Relaxed structures from a DFT study of a neutral C atom on Si's site in H-covered Si(001)-2×1, strained by +1.5% in its plane

They can include metastable forms and reference structures, such as a clean host or a free molecule. Learned potentials proposed many of the starting structures, and made any amorphous part.

A slab (CH48Si223), relaxed in r2SCAN+rVV10 with the first 64 atoms held:
272
Lattice="15.6054 0 0 0 15.6054 0 0 0 32.5" pbc="T T F"
H 1.144 1.951 6
H 2.758 1.951 6
H 5.045 1.951 6
H 6.659 1.951 6
H 8.946 1.951 6
H 10.56 1.951 6
H 12.848 1.951 6
H 14.462 1.951 6
H 1.144 5.852 6
H 2.758 5.852 6
H 5.045 5.852 6
H 6.659 5.852 6
H 8.946 5.852 6
H 10.56 5.852 6
H 12.848 5.852 6
H 14.462 5.852 6
H 1.144 9.753 6
H 2.758 9.753 6
H 5.045 9.753 6
H 6.659 9.753 6
H 8.946 9.753 6
H 10.56 9.753 6
H 12.848 9.753 6
H 14.462 9.753 6
H 1.144 13.655 6
H 2.758 13.655 6
H 5.045 13.655 6
H 6.659 13.655 6
H 8.946 13.655 6
H 10.56 13.655 6
H 12.848 13.655 6
H 14.462 13.655 6
Si 0 1.951 6.955
Si 3.901 1.951 6.955
Si 7.803 1.951 6.955
Si 11.704 1.951 6.955
Si 0 5.852 6.955
Si 3.901 5.852 6.955
Si 7.803 5.852 6.955
Si 11.704 5.852 6.955
Si 0 9.753 6.955
Si 3.901 9.753 6.955
Si 7.803 9.753 6.955
Si 11.704 9.753 6.955
Si 0 13.655 6.955
Si 3.901 13.655 6.955
Si 7.803 13.655 6.955
Si 11.704 13.655 6.955
Si 0 0 8.3
Si 3.901 0 8.3
Si 7.803 0 8.3
Si 11.704 0 8.3
Si 0 3.901 8.3
Si 3.901 3.901 8.3
Si 7.803 3.901 8.3
Si 11.704 3.901 8.3
Si 0 7.803 8.3
Si 3.901 7.803 8.3
Si 7.803 7.803 8.3
Si 11.704 7.803 8.3
Si 0 11.704 8.3
Si 3.901 11.704 8.3
Si 7.803 11.704 8.3
Si 11.704 11.704 8.3
Si 1.951 0 9.637
Si 5.852 0 9.645
Si 9.753 0 9.639
Si 13.655 0 9.645
Si 1.951 3.901 9.639
Si 5.852 3.901 9.646
Si 9.753 3.901 9.639
Si 13.655 3.9 9.646
Si 1.951 7.803 9.639
Si 5.852 7.803 9.646
Si 9.753 7.803 9.64
Si 13.655 7.803 9.646
Si 1.95 11.704 9.639
Si 5.852 11.705 9.646
Si 9.753 11.705 9.639
Si 13.655 11.705 9.647
Si 1.951 1.95 10.978
Si 5.851 1.949 10.992
Si 9.753 1.95 10.98
Si 13.656 1.949 10.992
Si 1.95 5.851 10.979
Si 5.851 5.851 10.992
Si 9.753 5.851 10.98
Si 13.656 5.851 10.992
Si 1.95 9.754 10.979
Si 5.851 9.754 10.992
Si 9.753 9.754 10.98
Si 13.655 9.754 10.992
Si 1.951 13.656 10.978
Si 5.851 13.656 10.992
Si 9.753 13.656 10.98
Si 13.656 13.657 10.992
Si 0.01 1.947 12.329
Si 3.892 1.949 12.329
Si 7.809 1.949 12.329
Si 11.697 1.949 12.329
Si 0.008 5.85 12.33
Si 3.893 5.851 12.329
Si 7.81 5.851 12.329
Si 11.697 5.851 12.329
Si 0.008 9.755 12.33
Si 3.893 9.755 12.329
Si 7.81 9.754 12.329
Si 11.697 9.755 12.329
Si 0.01 13.658 12.329
Si 3.892 13.657 12.329
Si 7.809 13.656 12.329
Si 11.697 13.657 12.329
Si 0.016 0 13.68
Si 3.885 0 13.676
Si 7.812 0 13.676
Si 11.694 0 13.676
Si 0.013 3.896 13.671
Si 3.888 3.899 13.672
Si 7.812 3.899 13.672
Si 11.695 3.899 13.672
Si 0.013 7.802 13.672
Si 3.888 7.803 13.672
Si 7.813 7.803 13.671
Si 11.695 7.803 13.671
Si 0.013 11.709 13.671
Si 3.888 11.707 13.672
Si 7.812 11.706 13.672
Si 11.695 11.707 13.672
Si 5.846 0 14.993
Si 9.753 0 15.043
Si 13.658 0 14.996
Si 1.95 3.897 15.042
Si 5.85 3.897 14.99
Si 9.754 3.897 15.037
Si 13.658 3.894 14.99
Si 1.95 7.803 15.042
Si 5.85 7.803 14.989
Si 9.754 7.803 15.036
Si 13.657 7.803 14.99
Si 1.95 11.709 15.042
Si 5.85 11.708 14.99
Si 9.754 11.708 15.037
Si 13.658 11.711 14.99
Si 1.953 0 15.057
Si 5.846 1.948 16.328
Si 13.656 1.948 16.332
Si 5.848 5.849 16.319
Si 13.662 5.846 16.317
Si 5.848 9.756 16.319
Si 13.662 9.759 16.317
Si 5.846 13.657 16.328
Si 13.656 13.657 16.332
Si 1.953 1.955 16.412
Si 9.752 1.95 16.397
Si 1.949 5.847 16.392
Si 9.755 5.849 16.385
Si 1.949 9.758 16.392
Si 9.755 9.757 16.385
Si 1.953 13.65 16.412
Si 9.752 13.655 16.397
Si 7.76 1.946 17.702
Si 11.74 1.945 17.708
Si 3.944 1.957 17.724
Si 15.566 1.954 17.718
Si 3.935 5.848 17.699
Si 7.765 5.848 17.69
Si 11.747 5.842 17.686
Si 15.57 5.849 17.704
Si 3.935 9.757 17.699
Si 7.765 9.758 17.69
Si 11.747 9.763 17.686
Si 15.57 9.756 17.704
Si 3.944 13.648 17.724
Si 7.76 13.66 17.702
Si 11.74 13.66 17.708
Si 15.566 13.652 17.718
Si 7.742 3.899 19.037
Si 11.757 3.899 19.044
Si 3.942 7.803 19.028
Si 7.75 7.803 19.022
Si 11.778 7.803 19.004
Si 15.56 7.803 19.043
Si 7.742 11.707 19.037
Si 11.757 11.706 19.044
Si 3.955 0 19.062
Si 7.749 0 19.054
Si 11.745 0 19.064
Si 15.551 0 19.06
Si 3.963 3.916 19.07
Si 15.55 3.908 19.063
Si 3.963 11.69 19.07
Si 15.55 11.697 19.063
Si 9.777 7.803 20.212
Si 1.949 0 20.292
Si 9.741 0 20.306
Si 1.952 3.907 20.293
Si 9.744 3.879 20.256
Si 1.953 7.803 20.281
Si 1.952 11.699 20.293
Si 9.744 11.726 20.256
Si 5.858 0 20.511
Si 13.648 0 20.51
Si 5.873 3.928 20.525
Si 13.643 3.913 20.514
Si 5.84 7.803 20.461
Si 13.656 7.803 20.479
Si 5.873 11.677 20.525
Si 13.643 11.692 20.514
Si 9.767 5.85 21.501
Si 9.767 9.755 21.501
Si 1.949 1.953 21.593
Si 9.741 1.959 21.601
Si 1.955 5.859 21.593
Si 1.955 9.747 21.593
Si 9.741 13.646 21.601
Si 1.949 13.652 21.593
Si 5.857 1.963 21.889
Si 13.645 1.956 21.893
Si 5.894 5.909 21.902
Si 13.635 5.88 21.892
Si 5.894 9.696 21.901
Si 13.635 9.725 21.892
Si 5.857 13.642 21.889
Si 13.645 13.649 21.893
Si 8.026 6.103 23.048
Si 8.026 9.502 23.048
Si 0.121 1.954 23.091
Si 3.779 1.955 23.087
Si 7.919 2.014 23.107
Si 11.568 1.962 23.099
Si 0.119 5.861 23.087
Si 3.794 5.866 23.085
Si 11.526 5.879 23.061
Si 0.119 9.744 23.087
Si 3.794 9.74 23.085
Si 11.526 9.726 23.061
Si 7.919 13.591 23.108
Si 11.568 13.643 23.099
Si 0.121 13.651 23.091
Si 3.779 13.651 23.087
C 8.583 7.803 23.88
Si 10.554 7.803 24.111
Si 0.746 0 24.285
Si 3.159 0 24.283
Si 8.532 0 24.287
Si 10.945 0 24.286
Si 0.748 3.909 24.281
Si 3.163 3.911 24.278
Si 10.943 3.935 24.271
Si 8.538 4.055 24.259
Si 0.744 7.803 24.294
Si 3.153 7.803 24.293
Si 8.538 11.551 24.259
Si 0.748 11.696 24.281
Si 3.163 11.694 24.278
Si 10.943 11.671 24.271
H 8.203 7.802 24.911
H 10.785 7.803 25.585
H 0.233 0 25.688
H 3.674 0 25.685
H 8.033 0 25.695
H 11.455 0 25.69
H 0.239 3.911 25.685
H 3.674 3.91 25.682
H 8.03 4.039 25.665
H 11.465 3.965 25.67
H 0.224 7.803 25.694
H 3.673 7.803 25.694
H 8.03 11.565 25.665
H 11.466 11.64 25.67
H 0.239 11.693 25.685
H 3.673 11.696 25.682

A slab (CH48Si223), relaxed in r2SCAN+rVV10 with the first 64 atoms held:
272
Lattice="15.6054 0 0 0 15.6054 0 0 0 32.5" pbc="T T F"
H 1.144 1.951 6
H 2.758 1.951 6
H 5.045 1.951 6
H 6.659 1.951 6
H 8.946 1.951 6
H 10.56 1.951 6
H 12.848 1.951 6
H 14.462 1.951 6
H 1.144 5.852 6
H 2.758 5.852 6
H 5.045 5.852 6
H 6.659 5.852 6
H 8.946 5.852 6
H 10.56 5.852 6
H 12.848 5.852 6
H 14.462 5.852 6
H 1.144 9.753 6
H 2.758 9.753 6
H 5.045 9.753 6
H 6.659 9.753 6
H 8.946 9.753 6
H 10.56 9.753 6
H 12.848 9.753 6
H 14.462 9.753 6
H 1.144 13.655 6
H 2.758 13.655 6
H 5.045 13.655 6
H 6.659 13.655 6
H 8.946 13.655 6
H 10.56 13.655 6
H 12.848 13.655 6
H 14.462 13.655 6
Si 0 1.951 6.955
Si 3.901 1.951 6.955
Si 7.803 1.951 6.955
Si 11.704 1.951 6.955
Si 0 5.852 6.955
Si 3.901 5.852 6.955
Si 7.803 5.852 6.955
Si 11.704 5.852 6.955
Si 0 9.753 6.955
Si 3.901 9.753 6.955
Si 7.803 9.753 6.955
Si 11.704 9.753 6.955
Si 0 13.655 6.955
Si 3.901 13.655 6.955
Si 7.803 13.655 6.955
Si 11.704 13.655 6.955
Si 0 0 8.3
Si 3.901 0 8.3
Si 7.803 0 8.3
Si 11.704 0 8.3
Si 0 3.901 8.3
Si 3.901 3.901 8.3
Si 7.803 3.901 8.3
Si 11.704 3.901 8.3
Si 0 7.803 8.3
Si 3.901 7.803 8.3
Si 7.803 7.803 8.3
Si 11.704 7.803 8.3
Si 0 11.704 8.3
Si 3.901 11.704 8.3
Si 7.803 11.704 8.3
Si 11.704 11.704 8.3
Si 1.949 -0.001 9.639
Si 5.852 0 9.646
Si 9.754 -0.001 9.639
Si 13.656 -0.001 9.646
Si 1.95 3.901 9.639
Si 5.852 3.901 9.646
Si 9.754 3.901 9.639
Si 13.655 3.901 9.646
Si 1.95 7.803 9.639
Si 5.852 7.803 9.646
Si 9.754 7.803 9.639
Si 13.655 7.803 9.646
Si 1.949 11.705 9.639
Si 5.852 11.704 9.646
Si 9.754 11.705 9.639
Si 13.656 11.705 9.646
Si 5.851 1.95 10.992
Si 1.948 1.95 10.979
Si 9.755 1.95 10.979
Si 13.656 1.951 10.991
Si 1.949 5.852 10.98
Si 5.851 5.852 10.992
Si 9.755 5.852 10.979
Si 13.656 5.852 10.992
Si 1.948 9.754 10.979
Si 5.851 9.754 10.992
Si 9.755 9.754 10.979
Si 13.656 9.754 10.991
Si 1.946 13.655 10.981
Si 5.851 13.655 10.993
Si 9.756 13.655 10.981
Si 13.659 13.655 10.994
Si 3.891 1.95 12.327
Si 7.811 1.949 12.327
Si 0.006 1.95 12.331
Si 11.699 1.95 12.328
Si 0.007 5.852 12.332
Si 3.892 5.852 12.328
Si 7.811 5.852 12.327
Si 11.699 5.852 12.328
Si 0.006 9.753 12.331
Si 3.891 9.755 12.327
Si 7.811 9.754 12.327
Si 11.699 9.754 12.328
Si 0.007 13.655 12.34
Si 3.89 13.655 12.327
Si 7.811 13.654 12.328
Si 11.702 13.655 12.329
Si 0.009 0.005 13.683
Si 3.884 -0.001 13.67
Si 7.815 0 13.672
Si 11.699 0.001 13.672
Si 0.01 3.899 13.676
Si 3.888 3.9 13.67
Si 7.815 3.9 13.669
Si 11.697 3.901 13.671
Si 0.01 7.804 13.676
Si 3.888 7.804 13.67
Si 7.815 7.804 13.669
Si 11.697 7.804 13.671
Si 0.009 11.699 13.683
Si 3.884 11.706 13.67
Si 7.815 11.704 13.672
Si 11.699 11.704 13.672
Si 1.95 0.005 15.049
Si 13.653 0.005 15.006
Si 1.95 3.9 15.042
Si 5.851 3.899 14.985
Si 9.757 3.9 15.034
Si 13.655 3.9 14.998
Si 1.95 7.804 15.042
Si 5.851 7.805 14.985
Si 9.757 7.804 15.034
Si 13.655 7.804 14.998
Si 1.95 11.7 15.049
Si 5.847 11.706 14.983
Si 9.76 11.706 15.035
Si 13.653 11.699 15.006
Si 5.847 15.604 14.983
Si 9.76 15.604 15.035
Si 5.848 1.947 16.315
Si 13.652 1.958 16.346
Si 5.851 5.852 16.313
Si 13.659 5.852 16.328
Si 13.652 9.746 16.346
Si 5.848 9.757 16.315
Si 5.844 13.655 16.316
Si 13.65 13.655 16.335
Si 9.761 1.948 16.386
Si 1.958 1.957 16.407
Si 1.952 5.852 16.393
Si 9.757 5.852 16.384
Si 1.958 9.747 16.407
Si 9.761 9.756 16.386
Si 1.937 13.655 16.397
Si 9.757 13.655 16.391
Si 7.768 1.936 17.676
Si 3.951 1.963 17.717
Si 11.732 1.959 17.724
Si 15.575 1.954 17.718
Si 3.942 5.852 17.696
Si 7.767 5.852 17.683
Si 11.742 5.852 17.699
Si 15.574 5.852 17.707
Si 3.951 9.741 17.717
Si 11.732 9.745 17.724
Si 15.575 9.75 17.718
Si 7.768 9.768 17.676
Si 3.926 13.655 17.691
Si 7.763 13.655 17.685
Si 11.737 13.655 17.714
Si 15.558 13.655 17.72
Si 7.756 3.885 19.003
Si 7.756 7.819 19.003
Si 3.94 11.708 19.037
Si 7.745 11.711 19.029
Si 3.94 15.601 19.037
Si 7.745 15.599 19.029
Si 11.746 0.001 19.062
Si 15.541 0.004 19.065
Si 3.982 3.925 19.063
Si 11.75 3.922 19.064
Si 15.574 3.909 19.059
Si 3.982 7.779 19.063
Si 11.75 7.782 19.064
Si 15.574 7.796 19.059
Si 11.746 11.703 19.062
Si 15.541 11.7 19.065
Si 1.944 0.001 20.285
Si 1.979 3.912 20.293
Si 9.724 3.916 20.272
Si 1.979 7.792 20.293
Si 9.724 7.788 20.272
Si 1.944 11.703 20.285
Si 9.734 11.712 20.282
Si 9.734 15.598 20.282
Si 13.639 0.01 20.524
Si 5.908 3.925 20.499
Si 13.665 3.904 20.495
Si 5.908 7.779 20.499
Si 13.665 7.8 20.495
Si 5.842 11.715 20.469
Si 13.639 11.694 20.524
Si 5.842 15.594 20.469
Si 1.95 1.954 21.584
Si 9.723 1.957 21.556
Si 2.066 5.852 21.611
Si 9.58 5.852 21.605
Si 9.723 9.747 21.556
Si 1.95 9.75 21.584
Si 1.939 13.655 21.587
Si 9.729 13.655 21.598
Si 5.836 1.944 21.826
Si 5.836 9.76 21.826
Si 13.633 1.975 21.909
Si 6.204 5.852 21.927
Si 13.68 5.852 21.866
Si 13.633 9.729 21.909
Si 5.842 13.655 21.866
Si 13.634 13.655 21.904
C 8.025 5.852 22.812
Si 7.879 2.059 23.025
Si 11.545 5.852 22.999
Si 7.879 9.645 23.026
Si 0.129 1.966 23.094
Si 3.788 1.95 23.064
Si 11.52 1.988 23.086
Si 0.185 5.852 23.076
Si 3.975 5.852 23.094
Si 0.129 9.738 23.094
Si 11.52 9.716 23.086
Si 3.788 9.754 23.064
Si 0.117 13.655 23.093
Si 3.773 13.655 23.074
Si 7.898 13.655 23.094
Si 11.547 13.655 23.106
Si 8.4 4.255 23.915
Si 8.4 7.449 23.915
Si 10.801 3.98 24.197
Si 10.801 7.724 24.197
Si 0.752 0.006 24.281
Si 3.166 0.004 24.27
Si 10.912 0.027 24.278
Si 8.501 0.076 24.267
Si 0.808 3.912 24.281
Si 3.229 3.913 24.268
Si 0.808 7.791 24.281
Si 3.228 7.792 24.268
Si 8.5 11.628 24.267
Si 0.752 11.698 24.281
Si 3.166 11.7 24.27
Si 10.912 11.677 24.278
H 7.761 4.455 25.25
H 7.762 7.249 25.25
H 11.154 3.998 25.648
H 11.154 7.706 25.648
H 0.246 0.008 25.686
H 3.687 0.005 25.67
H 11.414 0.039 25.685
H 7.988 0.069 25.67
H 0.31 3.922 25.689
H 3.73 3.862 25.675
H 0.31 7.782 25.689
H 3.73 7.842 25.675
H 7.988 11.635 25.67
H 0.246 11.696 25.686
H 3.687 11.7 25.67
H 11.414 11.665 25.685

A slab (CH48Si223), relaxed in r2SCAN+rVV10 with the first 64 atoms held:
272
Lattice="15.6054 0 0 0 15.6054 0 0 0 32.5" pbc="T T F"
H 1.144 1.951 6
H 2.758 1.951 6
H 5.045 1.951 6
H 6.659 1.951 6
H 8.946 1.951 6
H 10.56 1.951 6
H 12.848 1.951 6
H 14.462 1.951 6
H 1.144 5.852 6
H 2.758 5.852 6
H 5.045 5.852 6
H 6.659 5.852 6
H 8.946 5.852 6
H 10.56 5.852 6
H 12.848 5.852 6
H 14.462 5.852 6
H 1.144 9.753 6
H 2.758 9.753 6
H 5.045 9.753 6
H 6.659 9.753 6
H 8.946 9.753 6
H 10.56 9.753 6
H 12.848 9.753 6
H 14.462 9.753 6
H 1.144 13.655 6
H 2.758 13.655 6
H 5.045 13.655 6
H 6.659 13.655 6
H 8.946 13.655 6
H 10.56 13.655 6
H 12.848 13.655 6
H 14.462 13.655 6
Si 0 1.951 6.955
Si 3.901 1.951 6.955
Si 7.803 1.951 6.955
Si 11.704 1.951 6.955
Si 0 5.852 6.955
Si 3.901 5.852 6.955
Si 7.803 5.852 6.955
Si 11.704 5.852 6.955
Si 0 9.753 6.955
Si 3.901 9.753 6.955
Si 7.803 9.753 6.955
Si 11.704 9.753 6.955
Si 0 13.655 6.955
Si 3.901 13.655 6.955
Si 7.803 13.655 6.955
Si 11.704 13.655 6.955
Si 0 0 8.3
Si 3.901 0 8.3
Si 7.803 0 8.3
Si 11.704 0 8.3
Si 0 3.901 8.3
Si 3.901 3.901 8.3
Si 7.803 3.901 8.3
Si 11.704 3.901 8.3
Si 0 7.803 8.3
Si 3.901 7.803 8.3
Si 7.803 7.803 8.3
Si 11.704 7.803 8.3
Si 0 11.704 8.3
Si 3.901 11.704 8.3
Si 7.803 11.704 8.3
Si 11.704 11.704 8.3
Si 1.951 -0.001 9.639
Si 5.852 -0.001 9.647
Si 9.753 -0.001 9.639
Si 1.95 3.901 9.638
Si 5.852 3.901 9.646
Si 9.754 3.901 9.638
Si 13.655 3.901 9.646
Si 1.95 7.803 9.638
Si 5.852 7.803 9.646
Si 9.754 7.803 9.638
Si 13.655 7.803 9.646
Si 1.951 11.705 9.639
Si 5.852 11.705 9.647
Si 9.753 11.705 9.639
Si 13.655 11.707 9.648
Si 13.655 15.602 9.648
Si 1.95 1.95 10.978
Si 5.852 1.95 10.992
Si 9.754 1.95 10.978
Si 13.655 1.949 10.99
Si 1.95 5.852 10.977
Si 5.852 5.852 10.991
Si 9.754 5.852 10.977
Si 13.655 5.852 10.991
Si 1.95 9.754 10.977
Si 5.852 9.754 10.992
Si 9.754 9.754 10.978
Si 13.655 9.755 10.99
Si 1.951 13.655 10.98
Si 5.852 13.655 10.996
Si 9.753 13.655 10.98
Si 13.655 13.655 11.003
Si 0.007 1.949 12.327
Si 3.892 1.95 12.327
Si 7.812 1.95 12.328
Si 11.697 1.949 12.327
Si 0.008 5.852 12.328
Si 3.893 5.852 12.327
Si 7.811 5.852 12.327
Si 11.696 5.852 12.328
Si 0.007 9.755 12.327
Si 3.892 9.755 12.327
Si 7.812 9.754 12.327
Si 11.697 9.755 12.327
Si 0.014 13.655 12.338
Si 3.892 13.655 12.332
Si 7.812 13.655 12.332
Si 11.69 13.655 12.338
Si 0.016 0.004 13.68
Si 3.888 0.002 13.675
Si 7.816 0.001 13.675
Si 11.688 0.005 13.68
Si 0.011 3.899 13.668
Si 3.889 3.901 13.669
Si 7.816 3.9 13.669
Si 11.694 3.899 13.668
Si 0.01 7.805 13.668
Si 3.889 7.804 13.669
Si 7.816 7.803 13.669
Si 11.694 7.806 13.668
Si 0.016 11.699 13.68
Si 3.888 11.703 13.675
Si 7.816 11.702 13.675
Si 11.688 11.7 13.68
Si 5.852 0.003 14.988
Si 1.948 3.899 15.036
Si 5.852 3.901 14.984
Si 9.756 3.9 15.037
Si 13.655 3.899 14.987
Si 1.948 7.805 15.036
Si 5.852 7.803 14.984
Si 9.756 7.805 15.036
Si 13.655 7.805 14.987
Si 5.852 11.701 14.988
Si 13.655 11.706 14.991
Si 13.655 15.604 14.991
Si 1.955 0.01 15.055
Si 9.749 0.01 15.055
Si 1.956 11.695 15.055
Si 9.749 11.695 15.055
Si 13.655 1.948 16.32
Si 5.852 1.954 16.321
Si 5.852 5.852 16.313
Si 13.655 5.852 16.315
Si 5.852 9.75 16.321
Si 13.655 9.756 16.32
Si 5.852 13.655 16.314
Si 13.655 13.655 16.327
Si 1.962 1.967 16.415
Si 9.742 1.967 16.415
Si 1.942 5.852 16.381
Si 9.762 5.852 16.381
Si 1.962 9.737 16.415
Si 9.742 9.738 16.415
Si 1.943 13.655 16.397
Si 9.761 13.655 16.397
Si 11.745 1.949 17.703
Si 15.564 1.949 17.703
Si 3.964 1.976 17.726
Si 7.74 1.976 17.726
Si 3.929 5.852 17.678
Si 7.775 5.852 17.678
Si 11.746 5.852 17.695
Si 15.564 5.852 17.695
Si 3.964 9.728 17.726
Si 7.74 9.729 17.726
Si 11.745 9.755 17.703
Si 15.564 9.755 17.703
Si 3.937 13.655 17.687
Si 7.767 13.655 17.687
Si 11.749 13.655 17.714
Si 15.561 13.655 17.714
Si 3.951 0 19.028
Si 7.753 0 19.028
Si 11.764 3.901 19.038
Si 15.546 3.901 19.038
Si 11.764 7.803 19.038
Si 15.546 7.803 19.038
Si 3.951 11.704 19.028
Si 7.753 11.704 19.028
Si 11.763 0.004 19.057
Si 15.547 0.004 19.057
Si 3.987 3.948 19.071
Si 7.717 3.948 19.071
Si 3.987 7.756 19.071
Si 7.717 7.756 19.071
Si 11.763 11.7 19.057
Si 15.546 11.7 19.057
Si 1.955 3.896 20.24
Si 9.749 3.897 20.24
Si 1.955 7.808 20.24
Si 9.749 7.808 20.24
Si 1.954 11.706 20.271
Si 9.75 11.706 20.271
Si 1.954 15.603 20.271
Si 9.75 15.603 20.271
Si 5.852 0.029 20.456
Si 13.655 0.015 20.527
Si 13.655 3.906 20.5
Si 13.655 7.798 20.5
Si 5.852 11.675 20.456
Si 13.655 11.689 20.527
Si 5.852 4.161 20.601
Si 5.852 7.542 20.601
Si 2.038 5.852 21.508
Si 9.666 5.852 21.508
Si 1.968 1.954 21.559
Si 9.737 1.954 21.559
Si 1.968 9.75 21.559
Si 9.736 9.751 21.559
Si 1.954 13.655 21.578
Si 9.75 13.655 21.578
C 5.852 5.852 21.732
Si 5.852 2.025 21.811
Si 5.852 9.679 21.811
Si 5.852 13.655 21.847
Si 13.655 1.981 21.919
Si 13.655 5.852 21.887
Si 13.655 9.723 21.919
Si 13.655 13.655 21.9
Si 4.085 5.852 22.771
Si 7.619 5.852 22.772
Si 3.818 1.938 23.029
Si 7.886 1.938 23.029
Si 0.207 5.852 23.032
Si 11.497 5.852 23.032
Si 3.818 9.766 23.029
Si 7.886 9.766 23.029
Si 0.172 1.98 23.093
Si 11.533 1.98 23.093
Si 0.172 9.724 23.093
Si 11.533 9.724 23.093
Si 0.137 13.655 23.091
Si 3.791 13.655 23.063
Si 7.913 13.655 23.063
Si 11.567 13.655 23.091
Si 3.359 3.978 24.106
Si 8.345 3.979 24.106
Si 3.36 7.725 24.106
Si 8.345 7.726 24.106
Si 0.926 3.947 24.224
Si 10.779 3.947 24.224
Si 0.926 7.757 24.224
Si 10.779 7.757 24.224
Si 0.779 0.011 24.274
Si 3.19 0.007 24.259
Si 8.514 0.007 24.259
Si 10.926 0.011 24.275
Si 0.779 11.693 24.274
Si 3.19 11.697 24.259
Si 8.514 11.697 24.259
Si 10.926 11.693 24.275
H 3.901 4.033 25.498
H 7.803 4.033 25.498
H 3.902 7.671 25.498
H 7.803 7.671 25.498
H 0.277 0.015 25.681
H 3.722 0.016 25.654
H 7.983 0.015 25.654
H 11.427 0.015 25.681
H 0.513 3.97 25.659
H 11.192 3.97 25.659
H 0.513 7.734 25.659
H 11.192 7.734 25.66
H 0.278 11.689 25.681
H 3.721 11.688 25.654
H 7.983 11.688 25.654
H 11.427 11.689 25.681
